Relaxed surfaces of Ta2Si (I4/mcm)

Miller indices refer to the conventional cell with roughly a = 6.2 Å, c = 5.1 Å. A slab's termination, or an adsorbate's site, needn't be the most stable one. Unless it was free, the lattice is the bulk crystal's, which may come from another functional.

A (001) slab (16 Si and 32 Ta atoms), relaxed in RPBE:
48
Lattice="6.221 0 0 0 12.442 0 0 0 25.1237" pbc="T T F"
Si 3.135 3.195 7.558
Si 0.025 12.358 7.558
Ta 4.164 1.049 8.723
Ta 1.054 2.061 8.723
Ta 4.127 7.268 8.848
Ta 1.017 8.284 8.848
Ta 5.25 4.089 8.866
Ta 2.136 5.269 8.851
Ta 5.246 10.283 8.851
Ta 2.14 11.464 8.866
Si 3.109 3.114 10.004
Si 6.21 6.231 9.959
Si 3.1 9.321 9.959
Si 6.22 12.438 10.004
Ta 2.098 1.016 11.257
Ta 5.209 2.094 11.257
Ta 1.031 4.153 11.282
Ta 4.131 5.208 11.271
Ta 2.068 7.247 11.298
Ta 5.179 8.305 11.298
Ta 1.02 10.344 11.271
Ta 4.142 11.4 11.282
Si 0.012 0 12.56
Si 3.123 3.11 12.56
Si 6.209 6.221 12.563
Si 3.098 9.331 12.563
Ta 4.153 1.026 13.826
Ta 1.042 2.084 13.826
Ta 2.079 5.179 13.841
Ta 5.19 10.374 13.841
Ta 5.201 4.123 13.853
Ta 4.123 7.237 13.867
Ta 1.012 8.315 13.867
Ta 2.09 11.429 13.853
Si 0.001 6.217 15.12
Si 3.112 9.336 15.12
Si 0.011 0.01 15.164
Si 3.121 3.1 15.164
Ta 2.094 1.047 16.276
Ta 5.204 2.063 16.276
Ta 0.975 4.062 16.273
Ta 4.081 5.243 16.258
Ta 0.971 10.31 16.258
Ta 4.085 11.49 16.273
Ta 2.057 7.27 16.401
Ta 5.167 8.282 16.401
Si 6.196 6.137 17.566
Si 3.086 9.416 17.566

A (001) slab with H added as an adsorbate (1 H, 16 Si and 32 Ta atoms), relaxed in RPBE with the first 26 atoms held:
49
Lattice="6.221 0 0 0 12.442 0 0 0 25.1237" pbc="T T F"
Si 3.135 3.195 6.308
Si 0.025 12.358 6.308
Ta 4.164 1.049 7.473
Ta 1.054 2.061 7.473
Ta 5.25 4.089 7.616
Ta 2.136 5.269 7.601
Ta 4.127 7.268 7.598
Ta 1.017 8.284 7.598
Ta 5.246 10.283 7.601
Ta 2.14 11.464 7.616
Si 6.21 6.231 8.709
Si 3.1 9.321 8.709
Si 3.109 3.114 8.754
Si 6.22 12.438 8.754
Ta 2.098 1.016 10.007
Ta 5.209 2.094 10.007
Ta 1.031 4.153 10.032
Ta 4.131 5.208 10.021
Ta 2.068 7.247 10.048
Ta 5.179 8.305 10.048
Ta 1.02 10.344 10.021
Ta 4.142 11.4 10.032
Si 0.012 0 11.31
Si 3.123 3.11 11.31
Si 6.209 6.221 11.313
Si 3.098 9.331 11.313
Ta 4.143 1.03 12.572
Ta 1.043 2.088 12.581
Ta 5.194 4.122 12.615
Ta 2.078 5.179 12.592
Ta 4.118 7.239 12.621
Ta 1.015 8.32 12.615
Ta 5.189 10.367 12.583
Ta 2.092 11.434 12.606
Si 3.113 3.109 13.939
Si 0.004 6.225 13.871
Si 3.12 9.346 13.882
Si 0.002 12.438 13.892
Ta 2.149 0.975 14.943
Ta 5.191 2.032 15.005
Ta 4.068 5.267 15
Ta 0.958 10.298 15.001
Ta 0.999 4.113 15.052
Ta 4.164 11.446 15.095
Ta 2.048 7.28 15.16
Ta 5.162 8.271 15.166
H 0.77 2.3 15.97
Si 6.186 6.145 16.331
Si 3.077 9.407 16.339

A (001) slab with H added as an adsorbate (1 H, 16 Si and 32 Ta atoms), relaxed in RPBE with the first 26 atoms held:
49
Lattice="6.221 0 0 0 12.442 0 0 0 25.1237" pbc="T T F"
Si 3.135 3.195 6.308
Si 0.025 12.358 6.308
Ta 4.164 1.049 7.473
Ta 1.054 2.061 7.473
Ta 5.25 4.089 7.616
Ta 2.136 5.269 7.601
Ta 4.127 7.268 7.598
Ta 1.017 8.284 7.598
Ta 5.246 10.283 7.601
Ta 2.14 11.464 7.616
Si 6.21 6.231 8.709
Si 3.1 9.321 8.709
Si 3.109 3.114 8.754
Si 6.22 12.438 8.754
Ta 2.098 1.016 10.007
Ta 5.209 2.094 10.007
Ta 1.031 4.153 10.032
Ta 4.131 5.208 10.021
Ta 2.068 7.247 10.048
Ta 5.179 8.305 10.048
Ta 1.02 10.344 10.021
Ta 4.142 11.4 10.032
Si 0.012 0 11.31
Si 3.123 3.11 11.31
Si 6.209 6.221 11.313
Si 3.098 9.331 11.313
Ta 4.145 1.028 12.577
Ta 1.044 2.091 12.589
Ta 5.205 4.118 12.593
Ta 2.085 5.175 12.584
Ta 4.121 7.239 12.629
Ta 1.014 8.31 12.622
Ta 5.179 10.361 12.592
Ta 2.093 11.424 12.596
Si 0.015 6.228 13.858
Si 3.091 9.333 13.888
Si 0 12.439 13.879
Si 3.122 3.081 13.958
Ta 2.062 1.004 15.03
Ta 5.236 2.034 15.04
Ta 0.96 4.115 15.027
Ta 4.115 5.224 14.981
Ta 4.088 11.492 15.035
Ta 5.246 8.376 15.066
Ta 1.033 10.401 15.087
Ta 2.024 7.27 15.212
H 2.45 5.442 15.962
Si 6.113 6.209 16.322
Si 3.136 9.398 16.337
